Relaxed structures: amorphous Si77B15Y8 oxide

A learned potential made each cell by melting and quenching, and DFT then relaxed it at 0 K.

A cell of the glass, with its volume free (B5O66Si27Y3), relaxed in r2SCAN+rVV10:
101
Lattice="11.2839 0 0 0 11.2839 0 0 0 11.2839" pbc="T T T"
O 7.394 5.217 0.246
Si 0.715 7.448 0.151
O 8.777 9.11 0.286
O 0.905 3.994 0.431
O 0.138 8.919 0.362
O 5.187 1.059 0.535
O 2.286 7.454 0.524
O 4.51 6.182 0.649
Si 10.165 9.882 0.6
O 5.809 3.577 0.783
Si 10.89 4.819 0.947
Si 1.672 2.63 0.955
O 3.277 2.762 1.091
B 6.469 4.713 1.121
O 11.191 6.396 1.099
O 6.061 9.887 1.054
Si 4.856 2.391 1.37
O 3.57 9.994 1.969
Si 4.893 6.355 2.228
O 10.147 10.313 2.159
O 6.247 5.448 2.268
Si 5.098 9.506 2.281
O 1.008 2.353 2.418
O 10.43 4.186 2.38
O 1.395 10.731 2.462
O 5.131 7.913 2.584
O 5.24 2.206 2.939
B 2.609 10.258 2.884
O 3.745 5.71 3.133
Si 0.352 3.556 3.314
Si 11.282 10.558 3.285
O 1.418 4.75 3.471
O 5.578 10.452 3.484
O 10.829 0.565 4.117
Si 2.919 4.729 4.112
O 7.666 9.037 4.119
O 3.263 3.145 4.203
O 2.813 10.017 4.235
Si 4.864 2.836 4.409
O 0.291 9.411 4.429
Si 6.76 10.323 4.544
O 7.712 0.356 4.573
O 11.185 2.997 4.77
O 5.452 4.239 4.846
O 9.408 7.11 4.999
Si 1.739 9.285 5.208
O 7.785 2.992 5.328
Si 8.053 7.994 5.3
Si 10.962 1.524 5.394
O 2.191 7.774 5.395
O 5.107 1.714 5.589
O 2.898 5.308 5.617
Si 8.063 1.496 5.668
O 6.905 7.003 5.725
O 0.377 5.928 5.764
O 5.996 10.047 5.938
Y 7.052 4.917 6.085
Si 1.869 6.399 6.172
Si 10.207 6.394 6.23
O 9.591 1.407 6.259
O 0.766 1.043 6.494
O 8.504 9.064 6.492
O 1.688 9.931 6.705
O 9.356 5.181 6.847
O 7.258 0.953 7.032
Si 5.641 1.405 7.083
B 5.367 10.126 7.131
O 10.471 7.59 7.367
Si 0.751 11.006 7.451
O 4.908 0.065 7.61
Si 9.66 8.954 7.586
O 10.511 10.358 7.577
O 2.015 6.565 7.754
O 5.251 9.011 7.899
O 5.703 2.68 8.081
O 7.202 4.552 8.293
B 6.897 3.269 8.572
Y 9.684 3.984 8.709
O 0.409 4.647 8.749
O 1.133 0.073 8.982
Y 8.632 0.526 8.995
O 8.926 9.096 9.036
Si 1.392 5.851 9.071
O 7.905 2.536 9.156
O 10.49 1.855 9.313
Si 5.165 8.842 9.506
O 0.556 7.014 9.889
O 4.074 7.729 9.85
O 2.688 5.53 10.036
O 6.617 8.306 10.05
Si 0.231 0.874 10.096
O 4.788 10.26 10.183
Si 8.194 8.318 10.282
O 8.752 6.781 10.359
O 7.205 11.275 10.381
O 10.384 11.133 10.814
Si 3.41 6.702 10.893
B 8.556 5.619 11.047
O 9.667 4.725 11.093
O 1.237 1.47 11.193
Si 5.843 11.015 11.176

A cell of the glass, with its volume free (B5O66Si27Y3), relaxed in r2SCAN+rVV10:
101
Lattice="11.4168 0 0 0 11.4168 0 0 0 11.4168" pbc="T T T"
B 9.425 0.005 0.077
O 6.825 8.949 0.082
O 8.7 6.747 0.189
O 5.97 11.414 0.242
Si 10.312 6.88 0.341
O 2.36 0.28 0.518
O 8.024 1.985 0.571
O 6.489 5.298 0.624
Si 5.369 6.302 1.212
O 9.556 11.276 1.43
Si 6.865 8.773 1.705
O 10.854 6.754 1.871
Si 5.773 11.36 1.858
Si 2.808 0.24 2.082
O 6.236 7.352 2.074
O 4.398 0.671 2.218
Si 7.69 2.027 2.163
O 8.378 9.01 2.226
O 11.039 9.33 2.207
O 4.351 5.627 2.286
O 5.828 9.831 2.355
Si 9.609 10.049 2.471
O 2.733 10.09 2.496
O 7.104 0.579 2.561
O 6.441 2.987 2.577
Si 11.375 7.897 2.894
O 8.962 2.483 3.022
O 2.046 1.209 3.086
O 1.541 7.855 3.222
O 11.415 3.457 3.32
Si 2.506 9.091 3.708
Si 4.62 5.288 3.837
Si 9.933 3.459 3.863
O 4.185 3.646 4.012
Y 1.839 3.012 4.15
Si 5.901 3.338 4.057
O 3.91 8.416 4.144
O 9.651 10.4 4.065
O 6.173 4.959 4.203
O 9.361 4.98 4.195
O 10.567 7.897 4.304
O 3.922 6.196 4.924
O 1.879 9.879 4.981
Si 10.003 9.18 5.123
B 3.995 7.55 5.191
O 6.28 2.422 5.299
O 9.83 3.073 5.522
Si 9.624 4.813 5.827
O 8.63 8.732 5.83
O 1.669 4.034 6.035
O 11.062 9.694 6.241
O 10.971 5.559 6.277
O 4.063 7.96 6.475
Si 1.228 10.07 6.454
O 6.859 9.888 6.828
O 8.451 4.771 6.876
Si 1.023 5.207 6.912
O 1.939 6.554 6.9
B 8.075 9.319 6.933
O 1.305 0.168 7.001
Y 7.905 2.682 6.951
Y 4.695 1.967 7.123
O 4.585 11.255 7.311
Si 2.843 7.737 7.532
O 1.968 9.105 7.527
O 6.008 3.748 7.722
O 6.738 1.026 7.758
Si 6.074 10.942 7.801
O 2.767 2.142 7.93
O 8.841 9.334 8.087
O 9.628 0.161 8.213
Si 1.618 1.119 8.315
B 9.805 10.216 8.435
O 0.744 4.968 8.52
O 0.175 1.848 8.707
O 3.553 7.374 8.946
O 10.955 9.864 9.076
Si 6.05 4.43 9.175
Si 10.226 1.244 9.284
O 6.224 10.312 9.297
O 8.972 2.334 9.374
O 0.826 7.526 9.371
O 7.121 5.635 9.55
O 1.993 0.228 9.608
O 4.579 4.971 9.563
Si 0.857 5.94 9.803
O 6.561 3.157 10.117
Si 3.74 6.252 10.102
Si 0.302 8.884 10.101
O 2.281 5.707 10.547
Si 8.062 2.882 10.649
O 8.402 10.899 10.744
O 10.404 0.694 10.809
Si 6.849 10.389 10.753
B 1.926 11.034 10.818
O 11.07 5.753 10.866
O 1.441 9.734 10.875
O 8.725 4.269 11.117
Si 7.759 5.567 11.059
O 10.628 8.357 11.177
O 4.489 6.884 11.401

A cell of the glass, with its volume free (B6O66Si27Y2), relaxed in r2SCAN+rVV10:
101
Lattice="11.3868 0 0 0 11.3868 0 0 0 11.3868" pbc="T T T"
O 11.072 10.83 0.036
O 2.259 10.444 0.089
Y 10.08 8.888 0.166
O 9.372 6.699 0.405
Si 8.298 5.587 0.594
O 2.714 5.724 0.575
B 4.027 6.008 0.634
O 8.613 4.009 0.798
Si 5.492 0.371 1.188
O 1.199 3.594 1.198
Si 6.115 7.402 1.236
O 4.54 6.997 1.441
O 7.049 6.08 1.501
O 4.922 1.791 1.598
Si 2.756 10.56 1.601
O 4.359 10.64 1.567
Si 1.733 5.035 1.656
O 0.507 6.083 1.877
O 6.636 8.668 2.043
O 6.672 11.354 2.292
O 2.056 0.46 2.373
O 2.39 9.254 2.483
O 10.765 8.442 2.566
Si 7.142 9.937 2.901
O 2.629 4.836 2.963
O 8.758 9.959 3.048
Si 0.107 7.047 3.091
O 11.321 10.754 3.526
Si 0.977 0.599 3.578
O 11.367 1.882 3.573
Si 10.22 9.611 3.63
Y 4.946 2.071 3.699
O 6.25 3.659 3.652
O 5.744 6.323 3.87
Si 2.58 8.506 3.899
O 10.424 6.375 4.031
O 1.397 7.419 3.978
O 4.045 7.873 4.028
Si 6.61 5.026 4.347
O 8.208 5.256 4.257
B 4.491 6.624 4.333
O 6.484 9.814 4.398
O 9.159 1.902 4.554
B 10.523 2.121 4.638
Si 2.77 4.521 4.551
O 3.446 3.1 4.756
O 1.851 0.599 4.955
O 6.668 0.966 5.047
O 3.711 5.758 5.065
Si 9.376 5.909 5.137
O 1.268 4.63 5.168
O 10.142 9.193 5.176
O 2.42 9.492 5.155
O 4.389 11.283 5.302
Si 5.973 10.896 5.474
Si 8.066 1.589 5.708
Si 2.809 10.936 5.727
O 11.06 2.554 5.814
O 6.289 5.039 5.944
O 8.8 7.15 6.006
O 10.169 4.911 6.121
Si 0.16 4.055 6.188
Si 9.692 8.401 6.53
O 7.552 2.814 6.607
O 8.665 0.426 6.652
O 6.438 10.507 6.963
Si 6.754 4.108 7.13
O 10.993 7.843 7.275
O 2.636 10.967 7.311
O 8.794 9.351 7.494
Si 7.94 10.717 7.623
O 0.778 4.052 7.655
O 5.412 3.777 8.003
O 7.765 4.973 8.068
O 1.786 8.921 8.186
B 1.863 10.281 8.248
O 3.26 4.704 8.379
B 4.589 4.828 8.376
Si 0.594 7.861 8.59
Si 1.68 4.839 8.736
O 1.289 6.396 8.741
O 5.253 6.028 8.76
O 7.812 11.302 9.096
O 1.196 11.024 9.16
B 8.004 4.588 9.325
O 8.641 3.474 9.657
O 11.161 8.259 9.878
O 1.386 4.038 10.093
Si 5.889 6.179 10.221
O 7.431 5.427 10.354
Si 7.705 11.371 10.731
Si 1.046 11.288 10.758
O 1.466 1.479 10.948
O 6.183 7.592 10.953
O 6.115 0.161 11.102
Si 9.064 2.837 11.119
O 10.642 2.759 11.075
Si 0.848 2.939 11.144
O 8.377 1.403 11.248
O 4.878 5.33 11.162
O 8.303 10.046 11.361

A cell of the glass, with its volume free (B5O66Si27Y3), relaxed in r2SCAN+rVV10:
101
Lattice="11.2106 0 0 0 11.2106 0 0 0 11.2106" pbc="T T T"
Si 5.073 7.554 0.145
O 9.665 6.309 0.218
O 0.025 9.913 0.419
Si 6.502 3.861 0.589
O 6.991 2.322 0.683
O 1.037 6.585 0.733
O 3.673 6.995 0.761
O 9.648 3.796 0.929
O 2.295 3.028 1.06
O 10.432 1.045 1.194
O 5.502 0.156 1.265
O 6.184 7.124 1.261
Si 10.771 6.602 1.36
Si 6.753 1.07 1.694
O 8.085 0.153 1.856
Si 0.101 9.347 1.938
O 10.44 8.005 2.033
O 6.344 4.547 2.055
Si 9.593 0.389 2.436
Si 10.202 4 2.442
O 1.627 9.1 2.398
Si 6.139 6.08 2.478
Si 1.962 3.413 2.584
O 10.598 5.557 2.58
O 2.447 4.978 2.726
O 0.354 3.186 2.769
O 10.441 10.314 2.898
O 6.392 1.789 3.071
O 4.839 6.187 3.383
O 8.994 3.615 3.462
O 7.393 6.616 3.455
O 2.849 2.561 3.636
Si 3.332 5.819 3.788
O 3.739 9.676 3.821
O 9.442 1.119 3.862
Si 2.314 8.824 3.86
B 7.547 7.783 3.974
O 2.578 7.206 4.089
O 7.678 8.891 4.499
Si 6.108 1.736 4.64
Si 9.058 2.489 4.641
O 5.854 0.084 4.963
O 4.91 2.698 5.017
O 1.323 9.255 5.009
O 3.39 4.858 5.13
Si 4.519 10.27 5.114
Si 3.213 3.155 5.156
O 7.588 2.114 5.327
O 1.375 3.536 5.377
B 0.426 2.536 5.625
O 10.252 2.914 5.624
O 10.889 6.736 5.578
B 10.468 7.904 5.737
O 0.781 1.282 5.821
O 5.025 8.955 5.894
O 3.433 11.163 5.938
O 9.923 9.018 6
Y 8.008 10.305 6.307
Y 1.386 5.579 6.402
Y 0.649 10.516 6.578
O 3.197 2.522 6.685
Si 3.619 1.045 7.133
O 9.778 11.147 7.334
O 2.579 6.981 7.387
Si 5.377 8.599 7.465
O 5.175 0.909 7.591
O 5.618 6.983 7.605
O 6.756 9.409 7.701
O 0.475 4.448 7.887
O 1.382 9.284 8.12
O 2.59 0.528 8.274
O 7.76 1.007 8.258
O 4.058 8.983 8.341
Si 2.549 8.237 8.382
O 10.22 2.259 8.505
Si 9.384 0.896 8.562
O 5.265 4.889 8.626
B 5.414 6.248 8.735
Si 6.234 1.213 8.78
Si 10.865 3.676 8.981
O 6.044 2.753 9.143
B 5.436 3.902 9.545
O 9.586 4.526 9.5
Si 2.505 0.885 9.854
O 2.961 2.455 9.893
O 2.346 7.663 9.904
O 5.978 0.157 9.961
O 9.662 0.202 10.01
O 5.421 6.855 9.962
O 0.56 3.447 10.323
O 0.995 0.741 10.358
O 2.607 5.064 10.509
Si 2.113 3.55 10.751
O 3.471 11.175 10.753
O 5.158 4.029 10.904
O 7.54 4.778 10.978
Si 9.14 4.845 10.993
Si 10.883 0.188 11.08
Si 2.384 6.575 11.06
Si 4.99 10.734 11.075
O 5.105 9.146 11.195

A cell of the glass, with its volume free (B5O66Si27Y3), relaxed in r2SCAN+rVV10:
101
Lattice="11.3377 0 0 0 11.3377 0 0 0 11.3377" pbc="T T T"
O 7.869 4.742 0.045
O 9.919 3.126 0.129
Si 2.204 4.661 0.187
O 1.274 6.024 0.21
O 2.868 8.441 0.259
B 1.615 8.974 0.261
Si 0.644 0.196 0.434
O 6.01 0.285 0.437
Si 8.351 3.261 0.446
O 9.298 6.819 0.73
O 0.616 8.209 0.801
O 8.523 0.619 0.998
O 5.347 9.109 0.98
B 0.866 6.885 1.161
O 8.712 9.379 1.177
O 1.675 1.113 1.251
Si 5.361 10.631 1.532
O 10.838 11.025 1.476
O 2.95 4.502 1.562
O 3.865 11.128 1.698
Si 9.134 7.974 1.826
Si 9.286 10.803 1.793
O 8.293 3.251 2.055
Si 2.766 0.745 2.412
O 0.605 6.526 2.467
O 6.224 10.614 2.898
O 10.241 8.467 2.975
O 3.399 1.994 3.125
O 8.231 7.58 3.264
O 8.781 10.943 3.346
O 1.967 10.985 3.339
Si 7.44 3.183 3.406
Y 3.848 4.069 3.44
O 6.146 4.126 3.354
O 7.08 1.657 3.627
O 3.631 8.809 3.718
Si 7.275 0.073 3.813
O 5.017 6.507 3.766
Si 1.004 7.05 3.95
B 9.275 8.346 3.952
O 2.496 6.392 4.164
Si 2.381 9.736 4.247
O 1.166 8.641 4.271
Y 6.923 5.936 4.443
Si 3.831 7.343 4.41
O 8.306 3.912 4.661
O 11.286 6.468 5.063
O 9.272 8.884 5.167
O 6.942 11.205 5.375
O 3.505 3.665 5.516
O 2.83 10.332 5.673
O 10.162 2.425 5.931
O 3.939 7.571 6.012
Si 8.775 3.166 6.115
O 4.984 1.545 6.322
O 7.631 7.386 6.296
O 7.479 2.27 6.433
O 6.142 5.631 6.389
Si 6.481 0.999 6.49
Si 3.737 2.575 6.634
Si 0.068 6.702 6.689
Si 8.856 8.409 6.679
O 2.438 1.523 6.786
B 6.548 6.744 6.98
O 1.478 7.385 6.985
Si 2.401 11.201 6.966
O 10.137 7.577 7.207
O 0.886 10.905 7.347
O 8.933 4.258 7.366
Si 3.058 7.326 7.351
Y 11.16 1.367 7.498
O 11.32 5.311 7.524
O 8.415 9.508 7.74
O 6.693 0.201 7.872
O 3.398 5.899 7.989
O 9.346 0.599 8.101
O 3.954 3.285 8.101
O 6.059 7.372 8.092
O 3.495 10.898 8.129
Si 10.15 4.615 8.386
O 3.307 8.524 8.388
Si 8.125 10.982 8.412
B 3.758 9.752 8.795
Si 4.021 4.696 8.881
O 10.848 3.222 9.01
O 5.569 5.084 9.288
Si 6.002 6.624 9.533
O 9.709 5.53 9.658
O 4.451 9.82 9.97
O 7.874 10.931 10.02
O 7.496 6.906 10.117
O 3.181 4.663 10.244
O 0.079 1.145 10.535
O 4.931 7.256 10.54
Si 11.193 2.766 10.59
Si 8.635 6.009 10.784
O 7.471 2.256 10.853
Si 7.427 0.65 11.146
O 1.135 3.49 11.136
Si 4.389 8.658 11.1
O 1.349 10.231 11.122

A cell of the glass, with its volume free (B5O64Si26Y3), relaxed in r2SCAN+rVV10:
98
Lattice="11.1342 0 0 0 11.1342 0 0 0 11.1342" pbc="T T T"
B 5.384 0.094 0.074
Si 3.96 5.769 0.086
O 10.965 9.655 0.349
O 4.249 0.684 0.579
O 6.586 0.223 0.656
Si 0.631 2.574 0.705
Si 9.385 9.819 0.665
O 4.431 7.15 0.785
O 8.025 2.448 0.974
O 3.323 4.84 1.246
O 0.437 1.081 1.265
O 9.077 0.097 1.37
Si 7.722 0.951 1.561
O 8.832 8.651 1.644
O 6.527 7.975 1.933
B 3.795 0.587 1.953
O 0.836 3.579 1.973
O 2.621 10.971 2.079
Si 5.097 7.316 2.273
B 7.849 7.976 2.297
Si 1.188 0.417 2.523
Si 3.526 5.112 2.838
O 5.018 5.8 2.949
O 4.409 1.145 2.966
O 7.325 0.839 3.129
O 1.43 8.555 3.098
O 4.127 8.26 3.201
O 0.176 10.523 3.259
Si 1.436 3.236 3.437
O 2.511 6.227 3.433
O 8.189 7.343 3.457
B 0.291 9.187 3.512
O 1.468 1.628 3.574
O 3.031 3.73 3.565
Si 2.665 7.804 3.794
O 10.455 8.527 4.192
O 0.482 4.009 4.447
Si 8.889 8.323 4.548
O 8.041 9.718 4.482
Si 7.603 0.146 4.568
Y 4.144 1.885 5.022
O 8.778 1.02 5.258
O 2.533 8.09 5.397
O 6.201 0.242 5.454
O 5.398 3.496 5.455
Si 0.068 4.815 5.759
O 9.625 5.009 5.78
O 0.783 6.24 5.81
O 2.26 2.252 5.901
O 7.098 5.488 5.912
O 8.788 7.513 5.929
B 9.855 0.674 6.03
O 10.818 1.589 6.261
Si 8.527 5.995 6.443
Si 6.299 4.224 6.529
Si 1.478 7.504 6.494
O 9.912 10.536 6.517
Si 1.011 2.286 6.854
O 0.579 3.923 7.037
O 0.38 8.568 6.975
Si 5.745 0.119 7.053
O 4.402 0.977 7.213
O 7.379 3.183 7.241
O 5.473 9.721 7.518
Si 10.38 9.507 7.658
O 5.475 4.835 7.809
O 2.283 6.965 7.796
O 6.985 0.672 7.956
O 8.588 5.862 8.048
O 9.058 8.72 8.154
O 1.314 1.969 8.393
Si 7.207 2.182 8.497
O 11.024 10.256 8.918
O 3.478 3.556 8.967
Si 4.986 4.05 9.121
Si 5.345 9.213 9.054
Y 1.343 4.175 9.232
O 4.02 8.317 9.244
Si 2.623 7.522 9.278
O 5.883 2.678 9.355
O 6.646 8.329 9.371
Y 3.133 1.312 9.459
O 8.472 2.133 9.499
O 10.808 5.472 9.463
Si 9.242 5.733 9.544
Si 8.252 8.465 9.528
O 1.41 8.334 9.905
O 5.194 10.563 9.997
O 2.769 6.121 10.141
Si 0.827 9.84 10.186
O 8.825 7.143 10.255
O 2.036 10.846 10.256
O 8.464 4.572 10.422
O 5.14 5.018 10.428
O 8.522 9.76 10.444
O 1.873 2.738 10.85
Si 8.827 3.042 10.805
O 10.435 2.984 11.01
